Relaxed structures from a DFT study of gaseous Sr(C5Me5)2; name: bis(pentamethylcyclopentadienyl)strontium

They can include metastable forms and fragments. An ion may have rearranged or come apart. Learned potentials proposed many of the starting structures.

The neutral form of Sr(C5Me5)2 (20 C, 30 H and 1 Sr atoms, singlet), relaxed in ωB97X-D3(BJ):
51
pbc="F F F"
Sr -0.319 -0.481 -0.255
C 1.167 -3.34 1.56
C 0.434 -2.055 1.849
C 1.038 -0.79 2.095
C 2.519 -0.508 2.112
C 0.003 0.142 2.386
C 0.19 1.585 2.778
C -1.241 -0.546 2.318
C -2.595 0.051 2.607
C -0.976 -1.905 1.986
C -1.999 -3.006 1.871
H 1.442 -3.873 2.487
H 0.559 -4.041 0.964
H 2.106 -3.165 1.009
H 2.734 0.553 1.912
H 2.97 -0.75 3.09
H 3.062 -1.101 1.357
H 0.284 1.7 3.873
H -0.659 2.212 2.463
H 1.1 2.017 2.332
H -2.842 0.006 3.682
H -2.648 1.113 2.315
H -3.403 -0.478 2.076
H -1.684 -3.794 1.168
H -2.977 -2.629 1.528
H -2.177 -3.504 2.841
C 2.25 2.131 -0.815
C 1.076 1.5 -1.518
C -0.271 1.959 -1.48
C -0.78 3.156 -0.718
C -1.043 1.129 -2.341
C -2.51 1.297 -2.644
C -0.174 0.155 -2.91
C -0.559 -0.89 -3.927
C 1.136 0.385 -2.4
C 2.382 -0.377 -2.773
H 1.949 2.629 0.12
H 2.738 2.896 -1.444
H 3.023 1.389 -0.557
H -0.783 4.067 -1.342
H -0.159 3.372 0.164
H -1.814 3.012 -0.363
H -3.065 1.709 -1.784
H -2.989 0.343 -2.921
H -2.678 1.99 -3.487
H 0.076 -1.789 -3.858
H -1.606 -1.214 -3.812
H -0.459 -0.513 -4.96
H 2.907 0.086 -3.627
H 3.105 -0.417 -1.941
H 2.16 -1.416 -3.067

The cation of Sr(C5Me5)2 (20 C, 30 H and 1 Sr atoms, charge +1, doublet), relaxed in ωB97X-D3(BJ):
51
pbc="F F F"
Sr -0.146 -0.659 -0.464
C -2.125 -2.882 1.935
C -1.092 -1.805 2.022
C 0.376 -2.079 2
C 0.95 -3.456 1.864
C 1.038 -0.882 2.174
C 2.514 -0.625 2.272
C 0.019 0.153 2.346
C 0.302 1.561 2.73
C -1.285 -0.438 2.196
C -2.584 0.307 2.333
H -2.113 -3.49 2.856
H -3.138 -2.476 1.82
H -1.928 -3.582 1.106
H 2.046 -3.44 1.809
H 0.668 -4.076 2.731
H 0.566 -3.982 0.973
H 2.785 -0.291 3.286
H 2.838 0.167 1.576
H 3.1 -1.528 2.055
H 0.475 1.611 3.822
H 1.216 1.941 2.25
H -0.535 2.232 2.499
H -3.44 -0.312 2.03
H -2.597 1.222 1.72
H -2.755 0.614 3.377
C 2.377 -0.317 -3.083
C 1.155 0.38 -2.541
C 1.153 1.403 -1.548
C 2.377 1.991 -0.895
C -0.192 1.847 -1.38
C -0.657 3.003 -0.532
C -1.018 1.096 -2.266
C -2.499 1.299 -2.462
C -0.185 0.191 -2.986
C -0.632 -0.748 -4.077
H 3.166 -0.43 -2.322
H 2.824 0.253 -3.916
H 2.145 -1.318 -3.478
H 2.814 2.792 -1.516
H 3.171 1.242 -0.748
H 2.152 2.44 0.085
H 0.088 3.283 0.226
H -1.607 2.792 -0.012
H -0.834 3.898 -1.152
H -2.997 0.394 -2.843
H -3.004 1.595 -1.528
H -2.698 2.1 -3.194
H -0.578 -0.264 -5.067
H -0.001 -1.65 -4.136
H -1.676 -1.075 -3.945

The anion of Sr(C5Me5)2 (20 C, 30 H and 1 Sr atoms, charge -1, doublet), relaxed in ωB97X-D3(BJ):
51
pbc="F F F"
Sr 0.346 0.348 0.766
C -2.63 -1.032 -1.215
C -1.98 -1.105 0.141
C -1.042 -2.081 0.579
C -0.455 -3.201 -0.24
C -0.82 -1.883 1.971
C 0.045 -2.749 2.849
C -1.62 -0.787 2.395
C -1.765 -0.294 3.811
C -2.33 -0.301 1.262
C -3.341 0.818 1.262
H -3.56 -1.631 -1.248
H -1.973 -1.414 -2.011
H -2.903 -0.001 -1.486
H -0.867 -4.183 0.059
H -0.668 -3.073 -1.311
H 0.642 -3.274 -0.134
H 0.893 -3.178 2.291
H -0.523 -3.599 3.274
H 0.467 -2.184 3.696
H -0.84 -0.436 4.391
H -1.998 0.781 3.852
H -2.575 -0.826 4.345
H -3.123 1.565 2.041
H -3.363 1.351 0.296
H -4.367 0.449 1.447
C 3.543 -0.598 -0.949
C 2.434 0.413 -1.091
C 1.263 0.254 -1.886
C 0.977 -0.927 -2.776
C 0.512 1.459 -1.801
C -0.757 1.791 -2.544
C 1.22 2.36 -0.959
C 0.809 3.778 -0.657
C 2.412 1.718 -0.526
C 3.503 2.343 0.304
H 3.164 -1.632 -1
H 4.072 -0.491 0.011
H 4.301 -0.495 -1.748
H 1.516 -0.847 -3.739
H -0.093 -1.016 -3.011
H 1.289 -1.877 -2.314
H -0.583 2.562 -3.317
H -1.171 0.909 -3.052
H -1.547 2.183 -1.88
H -0.288 3.892 -0.645
H 1.196 4.488 -1.413
H 1.18 4.114 0.324
H 3.106 3.093 1.005
H 4.038 1.597 0.912
H 4.255 2.849 -0.331
